Relaxed structures from a DFT study of H at the asymmetric 70° grain boundary (10 -6 -4 1)/(8 -6 -2 -9) in hcp Ru

They can include metastable forms and reference structures, such as a clean host or a free molecule. Learned potentials proposed many of the starting structures, and made any amorphous part.

A form of the boundary (H16Ru236), relaxed in r2SCAN:
252
Lattice="9.7382 0 0.0093 4.1066 10.3436 0.0008 2.0343 -4.4136 32.4983" pbc="T T T"
Ru 10.28 10.178 0.017
Ru 6.544 8.14 0.301
Ru 3.917 8.477 0.253
Ru 9.912 6.449 0.526
Ru 2.801 6.114 0.555
Ru 8.792 4.072 0.812
Ru 6.173 4.413 0.784
Ru 2.444 2.377 1.038
Ru 5.058 2.037 1.08
Ru 8.416 0.344 1.295
Ru 1.316 0.002 1.36
Ru 11.404 8.317 1.642
Ru 8.787 8.668 1.602
Ru 7.668 6.286 1.92
Ru 5.04 6.635 1.876
Ru 3.931 4.254 2.147
Ru 11.051 4.6 2.103
Ru 9.938 2.206 2.404
Ru 7.303 2.547 2.389
Ru 6.172 0.18 2.739
Ru 3.553 0.525 2.681
Ru 3.916 8.835 2.938
Ru 6.544 8.502 2.989
Ru 9.915 6.816 3.227
Ru 12.52 6.48 3.25
Ru 8.808 4.412 3.455
Ru 6.19 4.753 3.474
Ru 2.441 2.727 3.734
Ru 5.056 2.392 3.767
Ru 1.327 0.348 4.03
Ru 8.446 0.667 3.974
Ru 11.363 8.695 4.322
Ru 8.764 9.014 4.351
Ru 7.66 6.653 4.543
Ru 5.053 6.962 4.514
Ru 3.943 4.62 4.78
Ru 11.053 4.931 4.786
Ru 9.946 2.565 5.018
Ru 7.328 2.889 5.063
Ru 6.178 0.56 5.401
Ru 3.531 0.843 5.376
Ru 13.667 9.109 5.533
Ru 6.594 8.773 5.798
Ru 12.44 6.84 5.909
Ru 9.895 7.191 5.925
Ru 8.807 4.852 6.016
Ru 6.196 5.261 6.22
Ru 5.049 2.912 6.309
Ru 2.374 3.06 6.448
Ru 8.494 0.897 6.532
Ru 1.306 0.61 6.724
H 6.208 7.048 6.685
H 4.925 0.925 6.881
Ru 4.695 -0.892 7.136
Ru 3.753 5.114 7.234
Ru 11.521 8.894 7.178
H 5.267 9.155 7.17
Ru 9.745 2.791 7.524
Ru 10.867 5.176 7.485
Ru 7.776 7.104 7.754
Ru 6.992 2.287 7.912
H 12.903 7.939 7.866
H 8.596 -0.148 8.136
Ru 8.084 4.605 8.287
Ru 4.355 1.842 8.434
H 6.204 -0.721 8.476
H 3.768 -0.02 8.549
Ru 5.226 6.845 8.55
Ru 2.234 -1.089 8.683
Ru 5.562 4.233 8.697
H 9.108 7.763 8.771
Ru 1.756 1.6 8.958
Ru 12.257 6.556 9.087
Ru 2.845 3.899 9.2
Ru 8.882 1.226 9.365
Ru 13.394 8.918 9.401
Ru 9.632 6.168 9.646
Ru 10.051 3.578 9.847
Ru 6.254 0.855 9.937
Ru 10.773 8.585 9.923
Ru 6.964 5.829 10.206
Ru 7.39 3.159 10.32
Ru 3.638 0.446 10.52
Ru 8.12 8.184 10.476
Ru 4.393 5.484 10.684
Ru 4.758 2.798 10.808
Ru 10.783 0.092 10.954
Ru 5.519 7.869 10.976
Ru 11.542 5.112 11.267
Ru 11.901 2.469 11.402
Ru 8.15 -0.277 11.525
Ru 12.621 7.504 11.524
Ru 8.894 4.746 11.825
Ru 9.276 2.094 11.885
Ru 5.513 -0.657 12.064
Ru 10.023 7.109 12.082
Ru 6.644 1.701 12.392
Ru 6.268 4.362 12.362
Ru 2.897 -1.018 12.6
Ru 7.389 6.747 12.621
Ru 4.03 1.352 12.949
Ru 3.659 3.988 12.891
Ru 10.017 -1.371 13.135
Ru 4.766 6.368 13.164
Ru 10.759 3.627 13.437
Ru 11.14 0.987 13.465
Ru 7.404 -1.736 13.669
Ru 11.888 5.998 13.721
Ru 8.52 0.624 13.998
Ru 8.138 3.247 13.951
Ru 8.889 8.232 14.21
Ru 9.262 5.632 14.264
Ru 5.9 0.253 14.532
Ru 5.522 2.877 14.487
Ru 6.264 7.868 14.746
Ru 6.64 5.261 14.794
Ru 2.899 2.513 15.028
Ru 3.274 -0.118 15.066
Ru 4.022 4.894 15.328
Ru 13.384 7.502 15.28
Ru 10.395 -0.479 15.602
Ru 10.017 2.143 15.559
Ru 10.76 7.135 15.818
Ru 11.137 4.525 15.867
Ru 7.774 -0.847 16.14
Ru 7.397 1.768 16.098
Ru 8.513 4.153 16.397
Ru 8.136 6.767 16.355
Ru 4.773 1.395 16.628
Ru 5.15 -1.215 16.677
Ru 5.893 3.777 16.936
Ru 5.515 6.399 16.893
Ru 2.526 -1.582 17.215
Ru 11.888 1.026 17.167
Ru 12.636 6.039 17.429
Ru 13.011 3.408 17.467
Ru 9.646 -1.948 17.749
Ru 9.27 0.66 17.701
Ru 10.388 3.043 18.008
Ru 10.01 5.667 17.963
Ru 6.648 0.289 18.231
Ru 7.021 -2.312 18.286
Ru 7.772 2.673 18.544
Ru 7.39 5.297 18.497
Ru 4.022 -0.077 18.774
Ru 8.506 7.656 18.826
Ru 4.77 4.933 19.03
Ru 5.151 2.293 19.058
Ru 11.144 -0.448 19.331
Ru 5.893 7.291 19.36
Ru 11.88 4.569 19.546
Ru 12.251 1.932 19.604
Ru 8.521 -0.827 19.874
Ru 13.013 6.938 19.896
Ru 9.642 1.559 20.134
Ru 9.266 4.22 20.103
Ru 5.887 -1.189 20.413
Ru 10.397 6.577 20.431
Ru 6.634 3.826 20.61
Ru 7.016 1.174 20.67
Ru 3.289 -1.584 20.971
Ru 7.76 6.197 20.97
Ru 4.009 3.451 21.093
Ru 4.368 0.809 21.228
Ru 10.391 -1.949 21.519
Ru 5.127 5.828 21.541
Ru 11.152 3.122 21.687
Ru 11.517 0.437 21.811
Ru 7.79 -2.264 22.019
Ru 12.272 5.474 21.976
Ru 8.52 2.761 22.175
Ru 8.946 0.092 22.289
Ru 5.137 -2.665 22.572
Ru 5.859 2.342 22.648
Ru 9.656 5.065 22.558
Ru 6.278 -0.248 22.849
Ru 2.516 -2.998 23.094
Ru 7.028 4.694 23.13
Ru 13.065 2.021 23.295
Ru 3.653 -0.636 23.408
Ru 14.154 4.32 23.537
H 6.802 -1.843 23.724
Ru 10.348 1.687 23.798
Ru 13.676 7.009 23.812
Ru 10.684 -0.925 23.945
H 12.142 5.941 23.946
H 9.706 6.642 24.019
Ru 11.555 4.079 24.061
Ru 7.826 1.316 24.208
H 7.314 6.068 24.359
H 3.007 -2.019 24.629
Ru 8.918 3.633 24.583
Ru 8.134 -1.183 24.742
Ru 5.043 0.744 25.01
Ru 6.165 3.129 24.972
H 10.643 -3.235 25.325
Ru 4.389 -2.974 25.318
Ru 12.157 0.807 25.262
Ru 11.215 6.812 25.359
H 10.985 4.996 25.614
H 9.702 -1.128 25.81
Ru 14.604 5.31 25.771
Ru 13.536 2.86 26.047
Ru 7.416 5.023 25.963
Ru 10.861 3.008 26.186
Ru 9.714 0.659 26.275
Ru 7.103 1.069 26.479
Ru 6.015 -1.271 26.57
Ru 3.47 -0.919 26.586
Ru 9.316 -2.853 26.697
Ru 2.243 -3.188 26.962
Ru 12.379 5.077 27.119
Ru 9.732 5.361 27.094
Ru 8.582 3.031 27.432
Ru 5.964 3.355 27.477
Ru 4.857 0.99 27.709
Ru 11.967 1.3 27.715
Ru 10.857 -1.042 27.981
Ru 8.25 -0.732 27.952
Ru 7.146 -3.094 28.145
Ru 4.547 -2.775 28.173
Ru 7.464 5.253 28.521
Ru 14.583 5.572 28.466
Ru 10.854 3.529 28.728
Ru 13.469 3.193 28.761
Ru 9.72 1.168 29.021
Ru 7.102 1.509 29.04
Ru 3.39 -0.56 29.245
Ru 5.995 -0.896 29.268
Ru 9.366 -2.582 29.506
Ru 11.994 -2.915 29.557
Ru 12.357 5.395 29.814
Ru 9.738 5.74 29.756
Ru 8.607 3.374 30.106
Ru 5.972 3.714 30.091
Ru 11.979 1.666 30.348
Ru 4.859 1.321 30.392
Ru 10.87 -0.714 30.619
Ru 8.242 -0.366 30.575
Ru 7.123 -2.748 30.893
Ru 4.506 -2.396 30.853
Ru 14.594 5.919 31.135
Ru 7.494 5.576 31.2
Ru 10.852 3.884 31.415
Ru 13.466 3.543 31.457
Ru 9.737 1.508 31.711
Ru 7.118 1.848 31.683
Ru 13.109 -0.193 31.94
Ru 5.999 -0.529 31.969
Ru 11.993 -2.557 32.242
Ru 9.366 -2.22 32.194
Ru 5.63 -4.258 32.478

A form of the boundary (H16Ru236), relaxed in r2SCAN:
252
Lattice="9.7382 0 0.0061 4.1066 10.3436 0 1.9878 -4.3831 32.4884" pbc="T T T"
Ru 10.279 10.178 0.019
Ru 6.544 8.142 0.302
Ru 3.916 8.477 0.256
Ru 9.912 6.45 0.525
Ru 2.801 6.114 0.555
Ru 8.792 4.072 0.81
Ru 6.173 4.414 0.784
Ru 2.443 2.377 1.038
Ru 5.058 2.036 1.079
Ru 8.417 0.345 1.297
Ru 1.315 0.002 1.36
Ru 11.406 8.318 1.644
Ru 8.788 8.668 1.602
Ru 7.667 6.287 1.919
Ru 5.04 6.635 1.878
Ru 3.931 4.254 2.146
Ru 11.052 4.6 2.102
Ru 9.937 2.206 2.402
Ru 7.301 2.544 2.389
Ru 6.168 0.18 2.743
Ru 3.551 0.526 2.68
Ru 3.919 8.838 2.945
Ru 6.545 8.503 2.985
Ru 12.52 6.48 3.248
Ru 9.916 6.815 3.223
Ru 8.805 4.411 3.451
Ru 6.189 4.753 3.473
Ru 2.438 2.727 3.734
Ru 5.055 2.39 3.766
Ru 1.33 0.35 4.034
Ru 8.447 0.666 3.976
Ru 11.357 8.697 4.32
Ru 8.761 9.013 4.358
Ru 7.661 6.652 4.543
Ru 5.056 6.968 4.522
Ru 3.943 4.618 4.777
Ru 11.053 4.932 4.782
Ru 9.944 2.575 5.01
Ru 7.324 2.888 5.063
Ru 6.184 0.558 5.408
Ru 3.533 0.845 5.378
Ru 13.68 9.105 5.553
Ru 6.589 8.791 5.814
Ru 12.477 6.857 5.904
Ru 9.886 7.184 5.915
Ru 8.799 4.838 6.005
Ru 6.193 5.259 6.219
Ru 5.042 2.911 6.304
Ru 2.361 3.048 6.447
Ru 8.514 0.888 6.533
Ru 1.327 0.592 6.729
H 6.177 7.058 6.661
H 4.937 0.934 6.894
Ru 4.692 -0.883 7.137
Ru 3.736 5.11 7.228
Ru 11.528 8.905 7.175
Ru 9.707 2.798 7.522
Ru 10.848 5.163 7.486
H 11.032 7.074 7.497
Ru 7.749 7.12 7.739
Ru 6.994 2.305 7.897
H 4.776 8.68 8.002
H 8.565 -0.189 8.114
Ru 8.062 4.627 8.284
Ru 4.322 1.86 8.426
H 6.205 -0.716 8.464
Ru 5.196 6.853 8.526
Ru 2.242 -1.051 8.574
H 3.804 -0.031 8.601
Ru 5.54 4.247 8.697
H 9.059 7.775 8.79
Ru 1.732 1.616 8.955
Ru 12.245 6.592 9.073
Ru 2.822 3.92 9.199
Ru 8.857 1.238 9.365
Ru 13.336 8.934 9.398
Ru 9.605 6.179 9.656
Ru 10.026 3.592 9.844
Ru 6.231 0.872 9.93
Ru 10.759 8.601 9.919
Ru 6.939 5.842 10.205
Ru 7.365 3.174 10.313
Ru 3.607 0.459 10.511
Ru 8.088 8.2 10.48
Ru 4.364 5.496 10.678
Ru 4.732 2.813 10.803
Ru 10.756 0.111 10.954
Ru 5.489 7.882 10.968
Ru 11.51 5.128 11.265
Ru 11.875 2.483 11.396
Ru 8.119 -0.258 11.526
Ru 12.593 7.517 11.523
Ru 8.866 4.758 11.819
Ru 9.247 2.107 11.881
Ru 5.486 -0.638 12.057
Ru 9.992 7.129 12.078
Ru 6.613 1.719 12.388
Ru 6.242 4.377 12.358
Ru 2.867 -1.003 12.595
Ru 7.36 6.764 12.617
Ru 4.001 1.368 12.946
Ru 3.631 4.005 12.885
Ru 9.989 -1.356 13.131
Ru 4.738 6.386 13.154
Ru 10.732 3.644 13.432
Ru 11.112 1.002 13.459
Ru 7.375 -1.72 13.665
Ru 11.859 6.013 13.717
Ru 8.108 3.262 13.946
Ru 8.492 0.64 13.997
Ru 8.859 8.249 14.205
Ru 9.234 5.647 14.26
Ru 5.872 0.27 14.528
Ru 5.494 2.894 14.484
Ru 6.235 7.885 14.742
Ru 6.612 5.276 14.789
Ru 2.869 2.529 15.023
Ru 3.246 -0.102 15.062
Ru 3.994 4.91 15.324
Ru 13.356 7.518 15.273
Ru 10.366 -0.463 15.597
Ru 9.99 2.159 15.555
Ru 10.731 7.152 15.815
Ru 11.108 4.542 15.863
Ru 7.745 -0.831 16.136
Ru 7.368 1.783 16.095
Ru 8.108 6.784 16.35
Ru 8.484 4.169 16.391
Ru 4.744 1.41 16.623
Ru 5.122 -1.199 16.671
Ru 5.863 3.793 16.931
Ru 5.487 6.415 16.889
Ru 2.497 -1.566 17.213
Ru 11.859 1.042 17.162
Ru 12.607 6.054 17.425
Ru 12.983 3.424 17.463
Ru 9.618 -1.933 17.744
Ru 9.241 0.676 17.697
Ru 10.359 3.059 18.002
Ru 9.981 5.682 17.958
Ru 6.619 0.305 18.226
Ru 6.994 -2.297 18.281
Ru 7.744 2.69 18.541
Ru 7.36 5.312 18.489
Ru 3.993 -0.061 18.77
Ru 8.478 7.673 18.821
Ru 4.741 4.951 19.027
Ru 5.121 2.309 19.054
Ru 11.115 -0.433 19.332
Ru 5.864 7.308 19.355
Ru 11.852 4.584 19.54
Ru 12.222 1.948 19.601
Ru 8.493 -0.811 19.869
Ru 12.986 6.955 19.891
Ru 9.611 1.575 20.129
Ru 9.24 4.234 20.098
Ru 5.861 -1.177 20.408
Ru 10.367 6.591 20.429
Ru 6.606 3.846 20.605
Ru 6.987 1.194 20.667
Ru 3.259 -1.565 20.963
Ru 7.734 6.211 20.96
Ru 3.978 3.469 21.09
Ru 4.343 0.825 21.222
Ru 10.364 -1.929 21.518
Ru 5.097 5.841 21.532
Ru 11.12 3.14 21.683
Ru 11.488 0.457 21.808
Ru 7.765 -2.247 22.006
Ru 12.245 5.493 21.975
Ru 8.488 2.779 22.173
Ru 8.914 0.11 22.281
Ru 5.093 -2.649 22.567
Ru 5.827 2.361 22.642
Ru 9.622 5.08 22.556
Ru 6.248 -0.226 22.83
Ru 2.517 -2.981 23.088
Ru 6.996 4.714 23.121
Ru 13.031 2.033 23.287
Ru 3.608 -0.64 23.413
Ru 14.121 4.336 23.532
H 6.794 -1.823 23.697
Ru 10.313 1.705 23.789
H 12.048 5.984 23.885
Ru 13.611 7.003 23.912
Ru 10.657 -0.901 23.96
H 9.648 6.668 24.022
Ru 11.531 4.092 24.06
Ru 7.79 1.326 24.202
H 7.288 6.142 24.372
H 11.076 -2.728 24.484
Ru 8.859 3.648 24.589
Ru 8.104 -1.168 24.747
H 4.82 -1.122 24.989
Ru 5.005 0.79 25
Ru 6.146 3.155 24.964
Ru 4.324 -2.953 25.311
Ru 12.117 0.842 25.258
Ru 11.161 6.836 25.349
H 10.915 5.018 25.592
H 9.676 -1.106 25.825
Ru 14.525 5.361 25.757
Ru 13.492 2.905 26.039
Ru 7.339 5.064 25.953
Ru 10.811 3.041 26.182
Ru 9.66 0.694 26.267
Ru 7.054 1.115 26.481
Ru 5.966 -1.231 26.571
Ru 3.376 -0.905 26.582
Ru 9.263 -2.839 26.672
Ru 2.173 -3.152 26.933
Ru 12.319 5.108 27.109
Ru 9.669 5.395 27.078
Ru 8.529 3.064 27.423
Ru 5.909 3.378 27.476
Ru 4.8 1.021 27.704
Ru 11.91 1.334 27.709
Ru 8.192 -0.7 27.943
Ru 10.797 -1.015 27.964
Ru 7.092 -3.061 28.129
Ru 4.496 -2.744 28.166
Ru 7.405 5.287 28.51
Ru 14.523 5.602 28.453
Ru 10.798 3.562 28.72
Ru 13.415 3.226 28.752
Ru 9.664 1.199 29.013
Ru 7.047 1.541 29.035
Ru 3.332 -0.528 29.238
Ru 5.937 -0.863 29.264
Ru 11.934 -2.885 29.542
Ru 9.308 -2.551 29.501
Ru 9.684 5.773 29.743
Ru 12.302 5.426 29.806
Ru 8.551 3.409 30.098
Ru 5.916 3.747 30.084
Ru 11.922 1.698 30.34
Ru 4.801 1.353 30.384
Ru 10.813 -0.682 30.608
Ru 8.186 -0.334 30.567
Ru 4.447 -2.365 30.843
Ru 7.065 -2.716 30.884
Ru 14.538 5.951 31.126
Ru 7.436 5.608 31.189
Ru 13.41 3.576 31.449
Ru 10.795 3.916 31.407
Ru 9.68 1.539 31.702
Ru 7.06 1.881 31.676
Ru 13.052 -0.161 31.931
Ru 5.941 -0.497 31.961
Ru 11.936 -2.525 32.231
Ru 9.309 -2.189 32.184
Ru 5.573 -4.226 32.467

A form of the boundary (H16Ru236), relaxed in r2SCAN:
252
Lattice="9.7382 0 0.0049 4.1066 10.3436 0.004 1.9913 -4.3961 32.4867" pbc="T T T"
Ru 10.279 10.178 0.019
Ru 6.544 8.142 0.302
Ru 3.916 8.477 0.255
Ru 9.912 6.45 0.525
Ru 2.801 6.114 0.556
Ru 8.792 4.072 0.81
Ru 6.173 4.414 0.784
Ru 2.443 2.377 1.038
Ru 5.058 2.036 1.079
Ru 8.417 0.344 1.297
Ru 1.315 0.002 1.36
Ru 11.406 8.318 1.644
Ru 8.788 8.668 1.602
Ru 7.667 6.287 1.919
Ru 5.04 6.635 1.878
Ru 3.931 4.254 2.146
Ru 11.052 4.6 2.102
Ru 9.937 2.206 2.402
Ru 7.302 2.544 2.388
Ru 6.169 0.18 2.742
Ru 3.551 0.526 2.68
Ru 3.919 8.838 2.945
Ru 6.545 8.503 2.985
Ru 12.52 6.48 3.248
Ru 9.916 6.816 3.223
Ru 8.805 4.411 3.451
Ru 6.189 4.753 3.473
Ru 2.438 2.727 3.734
Ru 5.055 2.39 3.766
Ru 1.329 0.351 4.034
Ru 8.447 0.666 3.975
Ru 11.357 8.697 4.32
Ru 8.761 9.013 4.357
Ru 7.661 6.653 4.543
Ru 5.056 6.968 4.522
Ru 3.943 4.618 4.778
Ru 11.053 4.931 4.782
Ru 9.943 2.575 5.01
Ru 7.324 2.888 5.063
Ru 6.184 0.558 5.408
Ru 3.533 0.844 5.377
Ru 13.68 9.105 5.553
Ru 6.589 8.792 5.813
Ru 12.477 6.857 5.904
Ru 9.886 7.184 5.915
Ru 8.799 4.838 6.005
Ru 6.192 5.258 6.218
Ru 5.042 2.91 6.305
Ru 2.36 3.047 6.447
Ru 8.514 0.888 6.533
Ru 1.328 0.592 6.73
H 6.178 7.056 6.66
H 4.936 0.934 6.894
Ru 4.692 -0.883 7.136
Ru 3.736 5.11 7.228
Ru 11.529 8.905 7.175
Ru 9.707 2.798 7.522
Ru 10.847 5.162 7.486
H 11.033 7.073 7.497
Ru 7.748 7.121 7.739
Ru 6.995 2.306 7.896
H 4.777 8.678 8.002
H 8.564 -0.19 8.114
Ru 8.062 4.628 8.284
Ru 4.321 1.861 8.427
H 6.204 -0.717 8.464
Ru 5.196 6.854 8.527
Ru 2.243 -1.05 8.573
H 3.806 -0.031 8.603
Ru 5.539 4.248 8.697
H 9.057 7.775 8.79
Ru 1.732 1.617 8.955
Ru 12.245 6.593 9.073
Ru 2.822 3.921 9.199
Ru 8.856 1.238 9.365
Ru 13.336 8.934 9.398
Ru 9.605 6.179 9.656
Ru 10.025 3.592 9.844
Ru 6.231 0.873 9.93
Ru 10.759 8.601 9.92
Ru 6.939 5.843 10.205
Ru 7.365 3.174 10.313
Ru 3.607 0.459 10.512
Ru 8.088 8.2 10.48
Ru 4.365 5.496 10.679
Ru 4.732 2.813 10.803
Ru 10.756 0.112 10.954
Ru 5.489 7.882 10.969
Ru 11.509 5.129 11.265
Ru 11.875 2.484 11.396
Ru 8.119 -0.258 11.526
Ru 12.593 7.518 11.523
Ru 8.866 4.759 11.819
Ru 9.247 2.107 11.881
Ru 5.486 -0.638 12.057
Ru 9.992 7.13 12.078
Ru 6.612 1.719 12.388
Ru 6.242 4.378 12.358
Ru 2.867 -1.002 12.595
Ru 7.36 6.764 12.617
Ru 4.001 1.368 12.946
Ru 3.631 4.005 12.886
Ru 9.989 -1.355 13.131
Ru 4.738 6.386 13.154
Ru 10.732 3.644 13.432
Ru 11.112 1.002 13.459
Ru 7.375 -1.72 13.665
Ru 11.859 6.014 13.717
Ru 8.108 3.263 13.946
Ru 8.492 0.641 13.997
Ru 8.859 8.25 14.205
Ru 9.234 5.648 14.26
Ru 5.871 0.271 14.528
Ru 5.494 2.894 14.485
Ru 6.235 7.886 14.743
Ru 6.611 5.277 14.789
Ru 2.869 2.529 15.023
Ru 3.246 -0.101 15.062
Ru 3.994 4.911 15.324
Ru 13.356 7.519 15.274
Ru 10.366 -0.462 15.597
Ru 9.99 2.16 15.555
Ru 10.73 7.152 15.815
Ru 11.108 4.543 15.863
Ru 7.745 -0.831 16.136
Ru 7.368 1.784 16.095
Ru 8.484 4.17 16.391
Ru 8.108 6.784 16.35
Ru 4.744 1.411 16.623
Ru 5.122 -1.199 16.672
Ru 5.862 3.794 16.932
Ru 5.486 6.415 16.889
Ru 2.497 -1.565 17.213
Ru 11.859 1.043 17.162
Ru 12.607 6.055 17.425
Ru 12.983 3.424 17.463
Ru 9.618 -1.932 17.744
Ru 9.241 0.677 17.697
Ru 10.359 3.059 18.002
Ru 9.981 5.683 17.959
Ru 6.619 0.306 18.226
Ru 6.993 -2.296 18.281
Ru 7.744 2.691 18.541
Ru 7.36 5.313 18.489
Ru 3.993 -0.06 18.77
Ru 8.478 7.673 18.822
Ru 4.741 4.951 19.027
Ru 5.121 2.31 19.054
Ru 11.115 -0.433 19.333
Ru 5.864 7.309 19.355
Ru 11.852 4.585 19.54
Ru 12.222 1.948 19.601
Ru 8.492 -0.811 19.869
Ru 12.986 6.956 19.892
Ru 9.611 1.576 20.129
Ru 9.24 4.234 20.099
Ru 5.861 -1.176 20.408
Ru 10.367 6.591 20.43
Ru 6.606 3.846 20.605
Ru 6.987 1.195 20.667
Ru 3.259 -1.564 20.963
Ru 7.734 6.211 20.96
Ru 3.978 3.47 21.09
Ru 4.343 0.825 21.222
Ru 10.364 -1.929 21.518
Ru 5.097 5.842 21.532
Ru 11.12 3.14 21.683
Ru 11.488 0.458 21.808
Ru 7.765 -2.247 22.006
Ru 12.245 5.494 21.975
Ru 8.488 2.78 22.174
Ru 8.913 0.111 22.281
Ru 5.093 -2.648 22.567
Ru 5.827 2.361 22.642
Ru 9.622 5.081 22.556
Ru 6.248 -0.226 22.83
Ru 2.517 -2.98 23.088
Ru 6.996 4.716 23.121
Ru 13.031 2.033 23.287
Ru 3.608 -0.639 23.414
Ru 14.121 4.336 23.531
H 6.795 -1.821 23.697
Ru 10.313 1.706 23.79
H 12.047 5.984 23.884
Ru 13.61 7.003 23.914
Ru 10.656 -0.901 23.96
H 9.648 6.67 24.023
Ru 11.532 4.093 24.059
Ru 7.79 1.326 24.202
H 7.289 6.144 24.373
H 11.075 -2.724 24.484
Ru 8.858 3.647 24.59
Ru 8.104 -1.167 24.748
H 4.82 -1.12 24.989
Ru 5.005 0.791 25
Ru 6.146 3.156 24.964
Ru 4.324 -2.951 25.311
Ru 12.117 0.843 25.258
Ru 11.161 6.837 25.35
H 10.916 5.019 25.592
H 9.675 -1.103 25.827
Ru 14.525 5.362 25.756
Ru 13.492 2.906 26.039
Ru 7.338 5.065 25.954
Ru 10.81 3.043 26.182
Ru 9.66 0.695 26.268
Ru 7.054 1.115 26.482
Ru 5.966 -1.23 26.571
Ru 3.376 -0.904 26.582
Ru 9.263 -2.839 26.673
Ru 2.172 -3.151 26.933
Ru 12.32 5.109 27.109
Ru 9.669 5.396 27.079
Ru 8.529 3.065 27.424
Ru 5.909 3.379 27.477
Ru 4.799 1.022 27.704
Ru 11.91 1.336 27.709
Ru 8.192 -0.699 27.943
Ru 10.797 -1.014 27.965
Ru 7.091 -3.06 28.129
Ru 4.495 -2.743 28.166
Ru 7.405 5.288 28.511
Ru 14.523 5.603 28.453
Ru 10.797 3.563 28.72
Ru 13.414 3.226 28.753
Ru 9.664 1.2 29.014
Ru 7.047 1.542 29.035
Ru 3.332 -0.527 29.238
Ru 5.936 -0.862 29.264
Ru 11.934 -2.885 29.542
Ru 9.308 -2.55 29.501
Ru 9.684 5.774 29.744
Ru 12.302 5.427 29.807
Ru 8.551 3.41 30.098
Ru 5.916 3.747 30.085
Ru 11.921 1.699 30.34
Ru 4.801 1.354 30.385
Ru 10.813 -0.682 30.609
Ru 8.186 -0.334 30.568
Ru 4.447 -2.364 30.843
Ru 7.065 -2.715 30.884
Ru 14.538 5.951 31.127
Ru 7.436 5.609 31.189
Ru 13.409 3.577 31.449
Ru 10.795 3.917 31.408
Ru 9.68 1.54 31.702
Ru 7.06 1.882 31.677
Ru 13.052 -0.16 31.931
Ru 5.941 -0.496 31.961
Ru 11.936 -2.524 32.231
Ru 9.308 -2.188 32.184
Ru 5.573 -4.225 32.468
